Relaxed structures: R-3m PdCoO2(01-12) on Im-3m V(110)

3 cells of PdCoO2(01-12) on 8 of V(110), with [01-1-1] along [001]; the film is strained by −0.3% and −2.9% in the plane and +1.7% along its normal. The learned potential PET-MAD placed the film on the substrate, for up to three pairs of terminations. DFT then relaxed up to 6 Å on each side of the interface, with the rest of the substrate held and the rest of the film rigid, and the same atoms of each slab alone.

The interface (15 Co, 30 O, 15 Pd and 48 V atoms), relaxed in r2SCAN+rVV10:
108
Lattice="3.4397 4.8645 0 -6.8794 4.8645 0 0 0 35.84" pbc="T T F"
V -2.577 3.636 6.53
V 0.002 3.636 6.53
V -6.017 6.069 6.53
V -3.437 6.069 6.53
V -0.857 6.069 6.53
V 1.722 6.069 6.53
V -4.297 8.501 6.53
V -1.717 8.501 6.53
V -0.859 2.423 8.495
V -4.299 4.855 8.495
V -1.719 4.855 8.495
V 0.861 4.855 8.495
V -5.159 7.288 8.495
V -2.579 7.288 8.495
V 0.001 7.288 8.495
V -3.439 9.72 8.495
V 0.859 1.214 10.63
V -2.581 3.647 10.63
V -0.001 3.647 10.63
V 2.579 3.647 10.63
V -3.441 6.079 10.63
V -0.861 6.079 10.63
V 1.719 6.079 10.63
V -1.721 8.511 10.63
V -0.866 2.425 12.716
V 1.71 2.432 12.709
V -4.303 4.86 12.716
V -1.718 4.856 12.709
V 0.854 4.858 12.723
V 3.429 4.866 12.721
V -2.578 7.301 12.699
V 0.004 7.288 12.721
V -5.147 3.667 14.743
V -3.448 6.07 14.748
V -1.72 1.217 14.848
V 0.847 1.204 14.789
V -2.587 3.633 14.789
V -0.035 3.6 14.766
V 2.561 3.649 14.773
V -0.854 6.063 14.773
V 0.769 4.737 16.837
V -2.571 7.311 16.754
V -0.032 7.287 16.829
V -3.439 9.696 16.829
V -0.818 2.493 16.936
V -4.299 4.866 16.894
V -1.793 4.9 16.857
V -5.102 7.24 16.857
O -1.339 6.561 18.235
O -3.688 8.222 18.235
O 0.979 5.035 18.625
Co -3.161 6.476 18.972
Co 1.426 3.29 19.056
Co -0.815 4.874 19.056
Pd -1.382 1.696 19.236
Pd -3.7 3.31 19.166
Pd -5.966 4.913 19.166
O -2.577 4.87 19.709
O -4.87 6.492 19.709
O -0.278 3.257 19.769
O -2.758 7.045 20.924
O 1.847 3.803 20.983
O -0.471 5.442 20.983
Co -2.247 5.346 21.53
Co -4.531 6.961 21.53
Pd -0.518 0.457 21.598
Pd -2.837 2.097 21.598
Pd -5.127 3.696 21.566
Co 0.058 3.732 21.556
O 0.568 2.016 22.134
O -1.73 3.64 22.134
O -4.03 5.248 22.125
O 0.361 4.16 23.369
O -1.936 5.782 23.354
O -4.224 7.4 23.354
Co 0.872 2.452 23.94
Co -1.421 4.074 23.94
Co -3.714 5.695 23.94
Pd 1.447 5.692 23.941
Pd -0.846 7.314 23.941
Pd -3.139 8.935 23.941
O -0.909 2.365 24.515
O -3.202 3.987 24.515
O -5.495 5.608 24.515
O 1.179 2.886 25.749
O -1.114 4.507 25.749
O -3.407 6.129 25.749
Co -0.6 2.804 26.337
Co -2.893 4.426 26.337
Pd 2.267 4.422 26.313
Co -5.186 6.048 26.337
Pd -0.026 6.043 26.313
Pd -2.319 7.665 26.313
O -0.087 1.098 26.897
O -2.38 2.719 26.897
O -4.673 4.341 26.897
O -0.309 3.217 28.173
O -2.602 4.839 28.173
O -4.895 6.46 28.173
Co 0.159 1.447 28.693
Co -2.135 3.069 28.693
Co -4.428 4.69 28.693
Pd 0.806 4.793 28.657
Pd -1.487 6.414 28.657
Pd -3.78 8.036 28.657
O -1.567 1.438 29.293
O -3.86 3.06 29.293
O -6.154 4.681 29.293

The strained slab of R-3m PdCoO2(01-12) alone (15 Co, 30 O and 15 Pd atoms), relaxed in r2SCAN+rVV10:
60
Lattice="3.4397 4.8645 0 -6.8794 4.8645 0 0 0 24" pbc="T T F"
O 1.011 5.08 6.657
O -1.282 6.702 6.656
O -3.575 8.323 6.657
Co 1.572 3.442 7.248
Co -0.721 5.064 7.248
Co -3.014 6.685 7.248
Pd -1.359 1.729 7.272
Pd -3.652 3.35 7.272
Pd -5.945 4.972 7.272
O -0.249 3.299 7.782
O -2.542 4.92 7.782
O -4.835 6.542 7.782
O 1.825 3.8 9.046
O -0.468 5.421 9.046
O -2.761 7.043 9.046
Pd -0.529 0.469 9.622
Pd -2.822 2.09 9.622
Pd -5.115 3.712 9.622
Co 0.043 3.711 9.603
Co -2.25 5.333 9.603
Co -4.543 6.954 9.603
O 0.555 2.004 10.188
O -1.738 3.625 10.188
O -4.031 5.247 10.188
O 0.351 4.146 11.426
O -1.942 5.768 11.426
O -4.236 7.389 11.426
Co 0.863 2.439 12.002
Co -1.43 4.061 12.002
Co -3.723 5.683 12.002
Pd 1.438 5.68 12.002
Pd -0.855 7.301 12.002
Pd -3.148 8.923 12.002
O -0.918 2.353 12.576
O -3.211 3.974 12.576
O -5.504 5.596 12.576
O 1.171 2.873 13.81
O -1.123 4.495 13.81
O -3.416 6.116 13.81
Co -0.609 2.792 14.399
Co -2.902 4.413 14.399
Pd 2.258 4.409 14.374
Co -5.195 6.035 14.399
Pd -0.035 6.031 14.374
Pd -2.328 7.652 14.374
O -0.096 1.085 14.958
O -2.389 2.707 14.958
O -4.682 4.328 14.958
O -0.318 3.205 16.234
O -2.611 4.826 16.234
O -4.904 6.448 16.234
Pd 0.798 4.78 16.719
Pd -1.496 6.402 16.719
Pd -3.789 8.023 16.719
Co 0.15 1.435 16.754
Co -2.143 3.056 16.754
Co -4.437 4.678 16.754
O -1.576 1.426 17.355
O -3.869 3.048 17.355
O -6.163 4.669 17.355
